Relaxed structures from a DFT study of the gas-phase reaction Hf(N(CH3)2)3Cp + C6H5OH → Hf(OC6H5)(N(CH3)2)2Cp + HN(CH3)2; second reactant: a molecular model of a phenolic hydroxyl, surface modeled: an oxidised carbon mask, or a resist

They can include metastable forms and fragments. Learned potentials proposed many of the starting structures.

A free molecule (15 C, 22 H, 1 Hf, 2 N and 1 O atoms, singlet), relaxed in ωB97X-D3(BJ):
41
pbc="F F F"
Hf 0.317 0.204 -0.651
C -1.109 -0.68 -3.464
H -2.019 -1.313 -3.457
H -0.532 -0.951 -4.37
H -1.428 0.366 -3.575
N -0.324 -0.854 -2.266
C 0.139 -2.227 -2.109
H 0.791 -2.541 -2.947
H -0.702 -2.943 -2.041
H 0.734 -2.342 -1.183
C 3.144 0.505 0.322
H 3.703 1.446 0.133
H 3.882 -0.268 0.613
H 2.499 0.675 1.202
N 2.354 0.094 -0.82
C 3.154 -0.149 -1.999
H 2.513 -0.464 -2.837
H 3.709 0.756 -2.321
H 3.904 -0.946 -1.827
C 0.48 2.688 -0.717
H 1.473 3.114 -0.854
C -0.424 2.328 -1.75
H -0.247 2.441 -2.82
C -1.598 1.802 -1.143
H -2.477 1.426 -1.666
C -1.413 1.819 0.257
H -2.113 1.447 1.006
C -0.125 2.358 0.523
H 0.316 2.488 1.512
O -0.057 -0.865 0.988
C -0.79 -0.868 2.115
C -0.25 -0.38 3.315
H 0.781 -0.016 3.318
C -1.021 -0.369 4.477
H -0.588 0.015 5.406
C -2.336 -0.843 4.465
H -2.936 -0.832 5.378
C -2.872 -1.333 3.271
H -3.899 -1.71 3.248
C -2.109 -1.348 2.103
H -2.519 -1.731 1.164

The products' complex (17 C, 29 H, 1 Hf, 3 N and 1 O atoms, singlet), relaxed in ωB97X-D3(BJ):
51
pbc="F F F"
Hf -0.449 0.38 -0.576
C 2.525 -0.349 0.593
H 3.331 -0.401 1.346
H 2.042 -1.332 0.523
H 2.965 -0.095 -0.379
N 1.525 0.675 0.938
C 2.154 1.999 0.996
H 1.459 2.732 1.426
H 2.409 2.315 -0.025
H 3.075 1.99 1.606
C 1.607 -0.191 -2.66
H 1.341 -1.142 -2.17
H 1.309 -0.29 -3.724
H 2.713 -0.097 -2.639
N 0.948 0.935 -2.019
C 1.329 2.169 -2.661
H 1.052 2.178 -3.737
H 0.845 3.036 -2.191
H 2.426 2.341 -2.621
C -1.693 -0.452 -3.256
H -2.748 -0.118 -3.371
H -1.538 -1.263 -3.997
H -1.045 0.39 -3.539
N -1.403 -0.895 -1.909
C -2.251 -2.012 -1.55
H -2.127 -2.857 -2.257
H -3.33 -1.741 -1.569
H -2.01 -2.373 -0.541
C -1.738 2.456 -1.176
H -1.687 2.79 -2.212
C -0.876 2.857 -0.124
H -0.058 3.571 -0.207
C -1.271 2.174 1.051
H -0.809 2.265 2.034
C -2.374 1.345 0.726
H -2.892 0.666 1.404
C -2.667 1.526 -0.649
H -3.448 1.013 -1.209
O -0.471 -1.177 0.736
H 1.16 0.443 1.859
C -0.245 -1.683 1.946
C -0.543 -0.956 3.115
H -1.009 0.029 3.022
C -0.274 -1.497 4.375
H -0.518 -0.917 5.27
C 0.292 -2.765 4.5
H 0.5 -3.186 5.487
C 0.584 -3.495 3.342
H 1.022 -4.494 3.424
C 0.321 -2.966 2.08
H 0.542 -3.533 1.172

The reactants' complex (17 C, 29 H, 1 Hf, 3 N and 1 O atoms, singlet), relaxed in ωB97X-D3(BJ):
51
pbc="F F F"
Hf -0.26 0.844 -0.754
C 2.451 -0.387 -0.366
H 2.594 -1.37 0.124
H 2.181 -0.563 -1.419
H 3.432 0.128 -0.364
N 1.438 0.41 0.313
C 1.878 0.726 1.659
H 1.129 1.32 2.197
H 2.824 1.303 1.644
H 2.056 -0.19 2.252
C -0.291 0.986 -3.821
H -1.188 0.384 -3.601
H -0.631 1.955 -4.242
H 0.271 0.462 -4.62
N 0.51 1.158 -2.627
C 1.694 1.956 -2.863
H 1.447 2.969 -3.245
H 2.266 2.083 -1.93
H 2.367 1.483 -3.606
C -2.769 -1.079 -1.469
H -3.173 -2.037 -1.087
H -2.92 -1.081 -2.567
H -3.382 -0.271 -1.049
N -1.367 -0.914 -1.12
C -0.583 -2.007 -1.683
H -0.65 -2.036 -2.788
H -0.924 -2.992 -1.307
H 0.481 -1.909 -1.422
C -2.328 1.733 0.428
H -3.104 1.028 0.725
C -2.22 2.409 -0.814
H -2.906 2.321 -1.658
C -1.049 3.211 -0.777
H -0.679 3.843 -1.584
C -0.43 3.018 0.485
H 0.5 3.479 0.819
C -1.224 2.105 1.229
H -1.021 1.728 2.23
O -1.685 -1.16 1.684
H -1.52 -1.233 0.709
C -0.628 -1.633 2.396
C -0.511 -1.242 3.736
H -1.271 -0.578 4.156
C 0.558 -1.699 4.505
H 0.639 -1.386 5.551
C 1.524 -2.545 3.953
H 2.362 -2.898 4.558
C 1.4 -2.936 2.618
H 2.144 -3.602 2.172
C 0.332 -2.489 1.84
H 0.236 -2.802 0.798
